Relaxed structures from a DFT study of these cases:
- HfCl4 adsorbed on a full inhibitor layer of ethanol (bound by EtOH + OH* → C2H5O* + H2O; 5.6 per nm²) on Cu2O(100) with 5.6 bridging OH per nm² (a model of copper's native oxide)
- the reaction [C2H5O]* + HfCl4 → Cl* + [C2H5O]HfCl3 at a full inhibitor layer of ethanol (bound by EtOH + OH* → C2H5O* + H2O; 5.6 per nm²) on Cu2O(100) with 5.6 bridging OH per nm² (a model of copper's native oxide)
- HfCl4 adsorbed on a full inhibitor layer of ethanol (bound by EtOH + OH* → C2H5O* + H2O; 5.6 per nm²), less one molecule per cell, on Cu2O(100) with 5.6 bridging OH per nm² (a model of copper's native oxide)
- the reaction HfCl4 → HfCl3* + Cl* at a full inhibitor layer of ethanol (bound by EtOH + OH* → C2H5O* + H2O; 5.6 per nm²), less one molecule per cell, on Cu2O(100) with 5.6 bridging OH per nm² (a model of copper's native oxide)
- the reaction [C2H5O]* + HfCl4 → Cl* + [C2H5O]HfCl3 at a full inhibitor layer of ethanol (bound by EtOH + OH* → C2H5O* + H2O; 5.6 per nm²), less one molecule per cell, on Cu2O(100) with 5.6 bridging OH per nm² (a model of copper's native oxide)
- the reaction O-H* + HfCl4 → O-HfCl3* + HCl at a full inhibitor layer of ethanol (bound by EtOH + OH* → C2H5O* + H2O; 5.6 per nm²), less one molecule per cell, on Cu2O(100) with 5.6 bridging OH per nm² (a model of copper's native oxide)

They can include metastable forms and reference structures, such as a clean host or a free molecule. Learned potentials proposed many of the starting structures, and made any amorphous part.

A slab (C16Cu64H48O40), relaxed in r2SCAN+rVV10 with the first 56 atoms held:
168
Lattice="11.9648 0 0 0 11.9648 0 0 0 25" pbc="T T F"
H 2.984 0.804 6.008
H 8.967 0.816 6.012
H 5.975 3.802 6.002
H 11.955 3.81 6.005
H 2.991 6.791 6.003
H 8.97 6.787 6
H 5.982 9.79 6.003
H 11.963 9.783 6.015
O 5.976 2.989 6.521
O 11.957 2.994 6.521
O 2.989 5.976 6.522
O 8.971 5.975 6.521
O 5.98 8.975 6.521
O 11.962 8.967 6.53
O 2.984 11.954 6.526
O 8.966 11.963 6.525
Cu 1.565 0.014 7.71
Cu 4.402 0.014 7.711
Cu 7.549 0.019 7.712
Cu 10.384 0.017 7.71
Cu 1.411 3.013 7.706
Cu 4.558 3.011 7.706
Cu 7.394 3.013 7.707
Cu 10.54 3.014 7.707
Cu 1.57 6.001 7.707
Cu 4.406 5.999 7.708
Cu 7.552 5.999 7.706
Cu 10.388 6.001 7.708
Cu 1.416 8.988 7.714
Cu 4.563 8.997 7.707
Cu 7.397 8.995 7.708
Cu 10.542 8.988 7.713
O 5.975 0.001 8.656
O 2.984 2.989 8.651
O 8.967 2.991 8.653
O 5.98 5.982 8.652
O 11.962 5.983 8.652
O 2.992 8.972 8.655
O 8.968 8.971 8.656
O 11.957 11.963 8.655
Cu 2.983 1.487 9.713
Cu 5.978 1.505 9.71
Cu 8.969 1.488 9.714
Cu 11.959 1.503 9.708
Cu 2.985 4.491 9.708
Cu 5.98 4.481 9.716
Cu 8.97 4.493 9.71
Cu 11.96 4.482 9.714
Cu 2.989 7.469 9.715
Cu 5.978 7.486 9.708
Cu 8.969 7.469 9.718
Cu 11.961 7.485 9.71
Cu 2.986 10.476 9.71
Cu 5.977 10.463 9.717
Cu 8.969 10.476 9.71
Cu 11.958 10.46 9.715
O 5.971 2.988 10.788
O 11.955 2.987 10.784
O 3.001 5.978 10.781
O 8.982 5.979 10.784
O 5.969 8.971 10.791
O 11.953 8.97 10.793
O 2.972 11.963 10.797
O 8.959 11.963 10.797
Cu 1.471 2.993 11.87
Cu 4.484 2.986 11.863
Cu 7.454 2.996 11.872
Cu 10.468 2.989 11.861
Cu 1.524 5.975 11.862
Cu 4.486 5.972 11.856
Cu 7.504 5.974 11.864
Cu 10.47 5.974 11.857
Cu 1.468 8.974 11.887
Cu 4.482 8.984 11.874
Cu 7.45 8.972 11.884
Cu 10.465 8.98 11.874
Cu 1.481 11.944 11.879
Cu 4.451 11.941 11.898
Cu 7.465 11.947 11.876
Cu 10.437 11.94 11.899
O 2.98 3.018 12.914
O 8.965 3.026 12.912
O 0.017 5.96 12.896
O 5.996 5.955 12.898
O 2.98 9 12.935
O 8.961 8.995 12.933
O 5.966 11.913 12.948
O 11.948 11.909 12.953
Cu 2.929 1.414 13.806
Cu 8.917 1.421 13.801
Cu 5.95 4.373 13.827
Cu 11.93 4.376 13.822
Cu 5.935 7.564 13.782
Cu 11.917 7.567 13.786
Cu 5.973 1.541 13.868
Cu 11.953 1.541 13.868
Cu 3.053 4.586 13.876
Cu 9.046 4.59 13.878
Cu 3.047 7.407 13.85
Cu 9.039 7.407 13.855
Cu 0.013 10.354 13.938
Cu 5.998 10.356 13.93
Cu 2.94 10.558 13.907
Cu 8.929 10.556 13.901
O 2.818 0.042 15.048
O 8.808 0.044 15.037
O 5.888 2.975 15.039
O 11.866 2.978 15.035
O 3.015 6.006 15.063
O 9.011 6.008 15.069
O 5.888 8.899 15.068
O 11.864 8.897 15.076
H 1.881 3.103 15.678
H 7.868 3.089 15.681
H 4.993 6.096 15.722
H 10.992 6.081 15.726
H 4.763 0.056 15.803
H 10.748 0.069 15.8
H 1.842 9.049 15.823
H 7.827 9.07 15.821
C 3.728 0.203 16.145
C 9.711 0.204 16.139
C 0.861 3.075 16.094
C 6.848 3.067 16.097
C 3.968 6.075 16.128
C 9.966 6.07 16.133
C 0.849 8.692 16.133
C 6.839 8.695 16.125
H 0.942 7.614 16.316
H 6.947 7.617 16.295
H 0.9 0.977 16.535
H 6.876 0.967 16.536
H 3.65 1.239 16.495
H 9.621 1.237 16.497
H 4.022 3.967 16.544
H 0.699 4.032 16.605
H 6.691 4.024 16.609
H 9.995 3.961 16.551
H 3.811 7.025 16.655
H 9.82 7.022 16.659
H 3.499 10.175 16.915
H 9.505 10.169 16.893
C 0.73 1.921 17.059
C 6.712 1.912 17.062
C 3.815 4.903 17.071
C 9.802 4.9 17.078
H 0.265 10.468 17.191
H 6.231 10.451 17.204
C 9.384 11.196 17.245
C 3.397 11.206 17.26
C 0.393 9.401 17.385
C 6.368 9.382 17.383
H 5.72 1.899 17.519
H 11.703 1.904 17.516
H 2.805 4.866 17.482
H 8.792 4.878 17.492
H 8.359 11.335 17.586
H 2.379 11.363 17.612
H 5.416 8.964 17.714
H 11.403 8.997 17.728
H 1.476 2.01 17.854
H 7.459 1.995 17.856
H 4.523 4.992 17.9
H 10.513 4.981 17.904
H 10.057 11.347 18.092
H 4.082 11.352 18.099
H 1.129 9.279 18.183
H 7.101 9.256 18.184

A slab (C16Cu64H48O40), relaxed in r2SCAN+rVV10 with the first 56 atoms held:
168
Lattice="11.9648 0 0 0 11.9648 0 0 0 25" pbc="T T F"
H 2.984 0.804 6.008
H 8.967 0.816 6.012
H 5.975 3.802 6.002
H 11.955 3.81 6.005
H 2.991 6.791 6.003
H 8.97 6.787 6
H 5.982 9.79 6.003
H 11.963 9.783 6.015
O 5.976 2.989 6.521
O 11.957 2.994 6.521
O 2.989 5.976 6.522
O 8.971 5.975 6.521
O 5.98 8.975 6.521
O 11.962 8.967 6.53
O 2.984 11.954 6.526
O 8.966 11.963 6.525
Cu 1.565 0.014 7.71
Cu 4.402 0.014 7.711
Cu 7.549 0.019 7.712
Cu 10.384 0.017 7.71
Cu 1.411 3.013 7.706
Cu 4.558 3.011 7.706
Cu 7.394 3.013 7.707
Cu 10.54 3.014 7.707
Cu 1.57 6.001 7.707
Cu 4.406 5.999 7.708
Cu 7.552 5.999 7.706
Cu 10.388 6.001 7.708
Cu 1.416 8.988 7.714
Cu 4.563 8.997 7.707
Cu 7.397 8.995 7.708
Cu 10.542 8.988 7.713
O 5.975 0.001 8.656
O 2.984 2.989 8.651
O 8.967 2.991 8.653
O 5.98 5.982 8.652
O 11.962 5.983 8.652
O 2.992 8.972 8.655
O 8.968 8.971 8.656
O 11.957 11.963 8.655
Cu 2.983 1.487 9.713
Cu 5.978 1.505 9.71
Cu 8.969 1.488 9.714
Cu 11.959 1.503 9.708
Cu 2.985 4.491 9.708
Cu 5.98 4.481 9.716
Cu 8.97 4.493 9.71
Cu 11.96 4.482 9.714
Cu 2.989 7.469 9.715
Cu 5.978 7.486 9.708
Cu 8.969 7.469 9.718
Cu 11.961 7.485 9.71
Cu 2.986 10.476 9.71
Cu 5.977 10.463 9.717
Cu 8.969 10.476 9.71
Cu 11.958 10.46 9.715
O 6.014 2.99 10.792
O 11.905 2.991 10.79
O 3.032 5.979 10.784
O 9.002 5.976 10.79
O 0.014 8.971 10.792
O 5.907 8.97 10.786
O 2.988 11.96 10.793
O 8.95 11.963 10.793
Cu 1.447 2.999 11.844
Cu 4.504 2.983 11.837
Cu 10.506 5.97 11.846
Cu 7.405 8.96 11.841
Cu 10.46 8.98 11.826
Cu 1.487 0.029 11.856
Cu 4.458 -0.001 11.9
Cu 7.468 0 11.882
Cu 10.435 0.033 11.878
Cu 7.462 2.972 11.927
Cu 10.446 2.969 11.914
Cu 1.546 5.982 11.858
Cu 4.509 5.971 11.879
Cu 7.528 5.964 11.879
Cu 1.472 8.974 11.917
Cu 4.451 8.976 11.909
O 8.932 8.968 12.849
O 5.97 0.007 12.949
O 11.951 0.09 12.916
O 2.98 2.99 12.856
O 6.023 5.948 12.925
O 0.044 5.986 12.9
O 8.955 2.941 13
O 2.968 8.981 12.992
Cu 2.884 1.406 13.791
Cu 5.866 4.346 13.817
Cu 3.007 4.567 13.808
Cu 9.132 7.416 13.809
Cu 5.948 7.544 13.831
Cu 11.908 7.573 13.823
Cu 11.905 10.444 13.799
Cu 8.957 10.541 13.797
Cu 0.067 1.631 13.923
Cu 5.867 1.565 13.912
Cu 0.058 4.419 13.863
Cu 9.2 4.533 13.875
Cu 3.021 7.391 13.911
Cu 5.981 10.39 13.879
Cu 2.872 10.565 13.915
Cu 9.007 1.38 13.96
O 2.701 0.05 15.05
O 9.453 6.008 14.956
O 5.917 8.949 15.038
O 11.717 9.021 14.963
O 5.698 2.99 15.079
O 0.067 3.051 15.114
O 2.976 5.94 15.059
O 8.917 11.88 15.079
H 2.073 3.005 15.692
H 4.948 5.768 15.718
H 7.893 8.784 15.688
H 10.875 11.848 15.8
H 4.622 0.009 15.853
H 7.621 2.837 15.869
H 1.601 8.987 15.915
C 1.07 3.147 16.13
C 3.924 5.852 16.124
C 6.873 8.873 16.1
C 3.582 0.174 16.171
C 6.6 3.091 16.188
C 0.531 9.036 16.16
C 9.843 11.699 16.155
H 7.846 5.86 16.265
C 8.936 6 16.284
H 7.008 10.987 16.421
H 3.518 1.205 16.536
H 6.61 4.135 16.525
H 1.042 4.165 16.538
H 0.327 6.931 16.53
H 4.09 7.961 16.476
H 9.768 10.658 16.495
H 9.458 3.942 16.616
H 3.724 4.924 16.675
H 9.128 6.981 16.732
H 6.669 7.957 16.667
H 0.356 9.991 16.669
H 0.82 1.124 16.789
H 9.635 1.721 16.942
H 3.335 10.137 16.929
H 6.18 1.148 17.026
C 3.832 7.056 17.033
C 0.138 7.877 17.046
C 6.777 10.085 16.995
C 9.607 4.913 17.094
C 0.825 2.129 17.217
H 10.682 5.09 17.152
C 9.531 0.688 17.283
C 6.167 2.197 17.327
H 11.042 7.929 17.295
C 3.21 11.168 17.268
H 2.82 7.159 17.429
H 5.774 10.172 17.414
H 8.513 0.537 17.643
H 2.173 11.312 17.574
H 11.83 2.311 17.7
H 5.157 2.455 17.652
H 7.494 10.011 17.818
H 4.526 6.958 17.872
H 1.611 2.179 17.975
H 0.715 7.887 17.974
H 10.223 0.53 18.113
H 9.198 4.873 18.107
H 3.851 11.325 18.14
H 6.845 2.321 18.174

A slab (C16Cl4Cu64H48HfO40), relaxed in r2SCAN+rVV10 with the first 56 atoms held:
173
Lattice="11.9648 0 0 0 11.9648 0 0 0 30" pbc="T T F"
H 2.984 0.804 6.008
H 8.967 0.816 6.012
H 5.975 3.802 6.002
H 11.955 3.81 6.005
H 2.991 6.791 6.003
H 8.97 6.787 6
H 5.982 9.79 6.003
H 11.963 9.783 6.015
O 5.976 2.989 6.521
O 11.957 2.994 6.521
O 2.989 5.976 6.522
O 8.971 5.975 6.521
O 5.98 8.975 6.521
O 11.962 8.967 6.53
O 2.984 11.954 6.526
O 8.966 11.963 6.525
Cu 1.565 0.014 7.71
Cu 4.402 0.014 7.711
Cu 7.549 0.019 7.712
Cu 10.384 0.017 7.71
Cu 1.411 3.013 7.706
Cu 4.558 3.011 7.706
Cu 7.394 3.013 7.707
Cu 10.54 3.014 7.707
Cu 1.57 6.001 7.707
Cu 4.406 5.999 7.709
Cu 7.552 5.999 7.706
Cu 10.388 6.001 7.708
Cu 1.416 8.988 7.714
Cu 4.563 8.997 7.707
Cu 7.397 8.995 7.708
Cu 10.542 8.988 7.713
O 5.975 0.001 8.656
O 2.984 2.989 8.651
O 8.967 2.991 8.653
O 5.98 5.982 8.652
O 11.962 5.983 8.652
O 2.992 8.972 8.655
O 8.968 8.971 8.656
O 11.957 11.963 8.655
Cu 2.983 1.487 9.713
Cu 5.978 1.505 9.71
Cu 8.969 1.488 9.714
Cu 11.959 1.503 9.708
Cu 2.985 4.491 9.708
Cu 5.98 4.481 9.716
Cu 8.97 4.493 9.71
Cu 11.96 4.482 9.714
Cu 2.989 7.469 9.715
Cu 5.978 7.486 9.708
Cu 8.969 7.469 9.718
Cu 11.961 7.485 9.71
Cu 2.986 10.476 9.71
Cu 5.977 10.463 9.717
Cu 8.969 10.476 9.71
Cu 11.958 10.46 9.715
O 0.018 2.991 10.785
O 5.989 2.989 10.79
O 2.982 5.979 10.787
O 8.963 5.978 10.794
O 0.009 8.969 10.794
O 5.956 8.969 10.791
O 3.002 11.963 10.788
O 8.93 11.962 10.788
Cu 10.425 0.007 11.857
Cu 1.51 3.001 11.862
Cu 4.511 2.984 11.876
Cu 7.474 2.993 11.876
Cu 10.498 2.994 11.864
Cu 1.52 6.002 11.899
Cu 4.443 5.965 11.896
Cu 7.471 5.953 11.872
Cu 10.446 5.991 11.885
Cu 1.485 8.987 11.896
Cu 4.48 8.976 11.887
Cu 7.443 8.956 11.873
Cu 10.472 8.956 11.857
Cu 7.454 11.938 11.887
Cu 1.503 11.96 11.85
Cu 4.464 11.95 11.905
O 11.949 0.004 12.88
O 3.011 3.041 12.922
O 8.993 3.007 12.91
O 5.961 5.919 12.924
O -0.001 6.014 12.926
O 8.962 8.943 12.905
O 2.988 8.981 12.957
O 5.965 11.918 12.965
Cu 2.933 1.428 13.804
Cu 8.915 1.395 13.791
Cu 0.096 1.577 13.828
Cu 0.049 4.426 13.844
Cu 2.994 4.695 13.795
Cu 3.028 7.321 13.812
Cu 8.916 7.357 13.837
Cu 5.954 7.513 13.836
Cu 11.897 10.383 13.808
Cu 8.986 10.523 13.847
Cu 6.012 1.543 13.888
Cu 6.002 4.363 13.9
Cu 8.971 4.577 13.867
Cu 11.936 7.582 13.882
Cu 5.969 10.35 13.922
Cu 2.973 10.564 13.893
O 2.825 0.046 15.034
O 0.051 2.998 15.009
O 11.81 9.007 15.047
O 8.892 11.959 15.008
O 5.975 2.95 15.09
O 8.846 5.974 15.074
O 5.927 8.898 15.064
Cl 2.97 6.001 15.517
H 10.886 0.171 15.586
H 2.011 2.992 15.73
H 7.976 2.958 15.681
H 10.816 6.262 15.693
H 1.81 9.029 15.746
H 7.891 9.147 15.733
H 4.759 0.051 15.81
C 9.881 0.141 16.035
C 3.721 0.185 16.147
C 0.975 3.044 16.106
C 6.967 2.953 16.124
C 9.82 6.071 16.122
C 6.918 8.781 16.096
C 0.783 9.138 16.126
H 7.047 7.717 16.322
H 10.164 3.961 16.363
H 6.985 0.836 16.484
H 9.717 1.113 16.516
H 3.635 1.212 16.523
H 0.694 10.157 16.519
H 0.844 0.952 16.569
H 0.86 4.014 16.601
H 9.977 10.025 16.561
H 6.863 3.887 16.685
H 9.564 6.95 16.728
H 0.642 7.109 16.839
H 5.646 5.54 16.89
H 3.493 10.137 16.868
C 6.812 1.762 17.04
C 9.866 4.822 16.971
C 9.798 10.989 17.047
C 0.716 1.914 17.072
H 6.412 10.615 17.101
C 0.522 8.126 17.216
C 3.392 11.161 17.239
C 6.494 9.549 17.324
H 8.897 4.618 17.426
H 5.817 1.739 17.485
H 11.669 1.977 17.478
H 8.819 10.976 17.526
H 5.079 7.047 17.6
H 11.479 8.239 17.621
H 2.375 11.308 17.604
H 5.524 9.202 17.682
H 7.549 1.815 17.847
H 10.603 4.945 17.769
C 5.464 6.053 17.84
H 10.559 11.129 17.82
H 1.423 1.958 17.904
H 1.239 8.265 18.03
H 7.226 9.418 18.125
H 4.079 11.292 18.078
H 7.517 6.609 18.17
O 4.442 5.348 18.524
C 6.703 6.117 18.704
H 7.031 5.11 18.971
Cl 1.13 5.022 19.349
Cl 3.733 2.175 19.565
H 6.505 6.67 19.623
Hf 3.361 4.471 19.749
Cl 3.984 5.183 21.867

A slab (C14ClCu64H43O39), relaxed in r2SCAN+rVV10 with the first 56 atoms held:
161
Lattice="11.9648 0 0 0 11.9648 0 0 0 30" pbc="T T F"
H 2.984 0.804 6.008
H 8.967 0.816 6.012
H 5.975 3.802 6.002
H 11.955 3.81 6.005
H 2.991 6.791 6.003
H 8.97 6.787 6
H 5.982 9.79 6.003
H 11.963 9.783 6.015
O 5.976 2.989 6.521
O 11.957 2.994 6.521
O 2.989 5.976 6.522
O 8.971 5.975 6.521
O 5.98 8.975 6.521
O 11.962 8.967 6.53
O 2.984 11.954 6.526
O 8.966 11.963 6.525
Cu 1.565 0.014 7.71
Cu 4.402 0.014 7.711
Cu 7.549 0.019 7.712
Cu 10.384 0.017 7.71
Cu 1.411 3.013 7.706
Cu 4.558 3.011 7.706
Cu 7.394 3.013 7.707
Cu 10.54 3.014 7.707
Cu 1.57 6.001 7.707
Cu 4.406 5.999 7.709
Cu 7.552 5.999 7.706
Cu 10.388 6.001 7.708
Cu 1.416 8.988 7.714
Cu 4.563 8.997 7.707
Cu 7.397 8.995 7.708
Cu 10.542 8.988 7.713
O 5.975 0.001 8.656
O 2.984 2.989 8.651
O 8.967 2.991 8.653
O 5.98 5.982 8.652
O 11.962 5.983 8.652
O 2.992 8.972 8.655
O 8.968 8.971 8.656
O 11.957 11.963 8.655
Cu 2.983 1.487 9.713
Cu 5.978 1.505 9.71
Cu 8.969 1.488 9.714
Cu 11.959 1.503 9.708
Cu 2.985 4.491 9.708
Cu 5.98 4.481 9.716
Cu 8.97 4.493 9.71
Cu 11.96 4.482 9.714
Cu 2.989 7.469 9.715
Cu 5.978 7.486 9.708
Cu 8.969 7.469 9.718
Cu 11.961 7.485 9.71
Cu 2.986 10.476 9.71
Cu 5.977 10.463 9.717
Cu 8.969 10.476 9.71
Cu 11.958 10.46 9.715
O 5.972 2.988 10.789
O 11.963 2.991 10.786
O 2.975 5.979 10.786
O 9.002 5.978 10.788
O 0.009 8.97 10.793
O 5.95 8.969 10.791
O 3.001 11.962 10.791
O 8.932 11.963 10.79
Cu 7.501 5.955 11.842
Cu 1.499 0.007 11.851
Cu 10.425 0.01 11.863
Cu 1.485 3.003 11.867
Cu 4.483 2.986 11.863
Cu 7.455 2.979 11.875
Cu 10.48 2.988 11.87
Cu 1.534 5.999 11.921
Cu 4.457 5.965 11.865
Cu 10.477 5.985 11.887
Cu 1.482 8.976 11.897
Cu 4.471 8.974 11.887
Cu 7.443 8.957 11.867
Cu 10.474 8.973 11.856
Cu 4.464 11.93 11.911
Cu 7.454 11.934 11.887
O 11.948 0.028 12.889
O 2.986 3.045 12.92
O 8.972 2.986 12.913
O 5.986 5.925 12.874
O 0.015 6.003 12.949
O 8.963 8.963 12.9
O 2.98 8.963 12.962
O 5.968 11.893 12.971
Cu 2.934 1.429 13.797
Cu 8.917 1.396 13.829
Cu 5.935 4.361 13.835
Cu 3.087 4.688 13.811
Cu 3.113 7.313 13.83
Cu 8.946 7.375 13.825
Cu 5.957 7.509 13.803
Cu 11.913 10.404 13.812
Cu 5.964 1.524 13.882
Cu 0.053 1.592 13.858
Cu 0.019 4.418 13.869
Cu 8.966 4.557 13.863
Cu 11.91 7.58 13.884
Cu 6.017 10.332 13.943
Cu 8.95 10.529 13.866
Cu 2.944 10.553 13.885
O 2.81 0.041 15.02
O 5.851 2.959 15.04
O 8.857 5.976 15.04
O 11.806 9.016 15.037
O 8.87 11.958 15.038
O 0.003 3.004 15.055
O 5.92 8.865 15.059
Cl 3.17 5.992 15.535
H 10.858 0.153 15.645
H 1.983 3.048 15.721
H 7.807 3.167 15.728
H 10.813 6.183 15.721
H 1.808 9.047 15.729
H 4.743 0.048 15.801
H 7.861 8.967 15.823
C 9.847 0.106 16.08
C 3.703 0.179 16.134
C 0.959 3.067 16.124
C 6.785 3.059 16.123
C 9.794 6.068 16.119
C 6.85 8.666 16.136
C 0.781 9.122 16.116
H 6.888 7.594 16.362
H 6.973 0.947 16.479
H 3.614 1.206 16.508
H 10.005 3.956 16.469
H 9.951 9.974 16.531
H 0.673 10.123 16.548
H 0.904 0.969 16.569
H 9.674 1.06 16.593
H 0.832 4.03 16.632
H 6.551 3.979 16.673
H 9.562 6.984 16.677
H 0.69 7.066 16.749
H 3.485 10.131 16.855
C 6.716 1.855 17.034
C 9.735 4.86 17.024
C 9.753 10.917 17.049
C 0.759 1.92 17.087
H 6.356 10.512 17.124
C 0.545 8.064 17.168
C 3.374 11.152 17.224
H 8.738 4.736 17.449
C 6.414 9.445 17.353
H 5.72 1.744 17.463
H 11.72 1.944 17.516
H 8.763 10.876 17.503
H 11.499 8.138 17.574
H 2.353 11.291 17.582
H 5.433 9.106 17.689
H 10.448 4.98 17.845
H 10.495 11.033 17.843
H 1.486 1.981 17.901
H 7.433 1.968 17.852
H 1.26 8.191 17.984
H 4.056 11.284 18.066
H 7.127 9.303 18.169

A slab (C14Cl4Cu64H44HfO40), relaxed in r2SCAN+rVV10 with the first 56 atoms held:
167
Lattice="11.9648 0 0 0 11.9648 0 0 0 30" pbc="T T F"
H 2.984 0.804 6.008
H 8.967 0.816 6.012
H 5.975 3.802 6.002
H 11.955 3.81 6.005
H 2.991 6.791 6.003
H 8.97 6.787 6
H 5.982 9.79 6.003
H 11.963 9.783 6.015
O 5.976 2.989 6.521
O 11.957 2.994 6.521
O 2.989 5.976 6.522
O 8.971 5.975 6.521
O 5.98 8.975 6.521
O 11.962 8.967 6.53
O 2.984 11.954 6.526
O 8.966 11.963 6.525
Cu 1.565 0.014 7.71
Cu 4.402 0.014 7.711
Cu 7.549 0.019 7.712
Cu 10.384 0.017 7.71
Cu 1.411 3.013 7.706
Cu 4.558 3.011 7.706
Cu 7.394 3.013 7.707
Cu 10.54 3.014 7.707
Cu 1.57 6.001 7.707
Cu 4.406 5.999 7.709
Cu 7.552 5.999 7.706
Cu 10.388 6.001 7.708
Cu 1.416 8.988 7.714
Cu 4.563 8.997 7.707
Cu 7.397 8.995 7.708
Cu 10.542 8.988 7.713
O 5.975 0.001 8.656
O 2.984 2.989 8.651
O 8.967 2.991 8.653
O 5.98 5.982 8.652
O 11.962 5.983 8.652
O 2.992 8.972 8.655
O 8.968 8.971 8.656
O 11.957 11.963 8.655
Cu 2.983 1.487 9.713
Cu 5.978 1.505 9.71
Cu 8.969 1.488 9.714
Cu 11.959 1.503 9.708
Cu 2.985 4.491 9.708
Cu 5.98 4.481 9.716
Cu 8.97 4.493 9.71
Cu 11.96 4.482 9.714
Cu 2.989 7.469 9.715
Cu 5.978 7.486 9.708
Cu 8.969 7.469 9.718
Cu 11.961 7.485 9.71
Cu 2.986 10.476 9.71
Cu 5.977 10.463 9.717
Cu 8.969 10.476 9.71
Cu 11.958 10.46 9.715
O 8.977 0 10.795
O 5.991 2.991 10.788
O 11.954 2.988 10.793
O 2.997 5.977 10.779
O 8.951 5.977 10.781
O 0.101 8.97 10.792
O 5.915 8.971 10.786
O 2.916 11.96 10.8
Cu 10.446 5.963 11.844
Cu 7.437 8.991 11.818
Cu 10.537 8.978 11.807
Cu 7.452 11.958 11.835
Cu 1.474 2.947 11.876
Cu 4.493 2.946 11.853
Cu 7.467 2.984 11.896
Cu 10.471 2.984 11.881
Cu 1.517 5.966 11.856
Cu 4.468 6.003 11.872
Cu 7.462 5.999 11.854
Cu 1.541 8.972 11.947
Cu 4.484 9.005 11.94
Cu 1.463 11.948 11.928
Cu 4.375 11.939 11.916
Cu 10.443 11.953 11.916
O 8.995 9.001 12.792
O 2.99 2.857 12.911
O 0 5.956 12.874
O 5.971 6.039 12.918
O 5.932 11.932 12.875
O 8.979 2.987 12.951
O 11.935 11.931 13.01
O 3.02 9.05 13.054
Cu 8.937 7.413 13.725
Cu 5.898 1.566 13.79
Cu 5.936 4.44 13.811
Cu 11.943 4.4 13.845
Cu 3.016 4.489 13.756
Cu 11.826 7.538 13.79
Cu 8.922 10.554 13.773
Cu 2.916 1.259 13.857
Cu 8.952 1.398 13.873
Cu 11.883 1.573 13.91
Cu 8.969 4.581 13.87
Cu 3.1 7.413 13.887
Cu 6.076 7.58 13.91
Cu 11.89 10.314 13.904
Cu 6.076 10.38 13.861
Cu 2.827 10.655 13.947
O 2.983 5.905 14.943
O 5.856 3.004 14.955
O 8.818 6.052 14.976
O 8.807 11.918 15.015
O 11.889 3.014 15.065
O 11.778 8.88 15.066
O 6.126 8.995 15.087
O 2.454 0.021 15.322
H 1.476 0.051 15.352
H 8.143 8.89 15.619
H 1.919 2.932 15.69
H 7.774 3.43 15.658
H 4.908 5.798 15.729
H 10.744 6.087 15.773
H 1.493 7.882 15.793
H 10.751 11.859 15.769
C 6.851 2.937 15.995
C 0.905 3.033 16.117
C 3.861 5.734 16.066
C 9.701 6.233 16.092
C 0.813 8.687 16.091
C 7.155 9.057 16.084
C 9.712 11.821 16.127
H 7.089 1.887 16.168
H 1.417 9.596 16.178
Cl 5.248 0.019 16.285
H 1.017 5.174 16.302
H 9.612 7.273 16.422
H 3.714 4.721 16.458
H 7.16 10.069 16.5
H 9.572 10.837 16.59
H 9.615 1.936 16.651
H 6.853 7.034 16.73
H 3.774 7.773 16.739
H 0.717 2.165 16.755
C 0.82 4.3 16.93
H 9.518 4.253 16.925
C 9.465 0.961 17.125
H 6.186 4.64 17.146
C 3.595 6.768 17.129
C 9.355 5.293 17.22
C 6.904 8.036 17.166
C 6.342 3.567 17.268
H 11.8 4.394 17.385
H 11.719 7.364 17.432
C 0.169 8.373 17.421
Hf 3.13 11.898 17.375
H 8.448 0.908 17.518
H 8.313 5.416 17.512
H 2.566 6.705 17.488
H 5.401 3.105 17.563
H 11.338 9.088 17.636
H 1.567 4.276 17.728
H 5.968 8.252 17.68
Cl 0.763 11.704 17.738
H 7.714 8.053 17.899
H 10.163 0.875 17.959
H 4.263 6.614 17.979
H 7.066 3.416 18.073
H 9.978 5.504 18.092
H 0.913 8.449 18.217
Cl 3.339 1.867 18.645
Cl 3.646 10.015 18.643
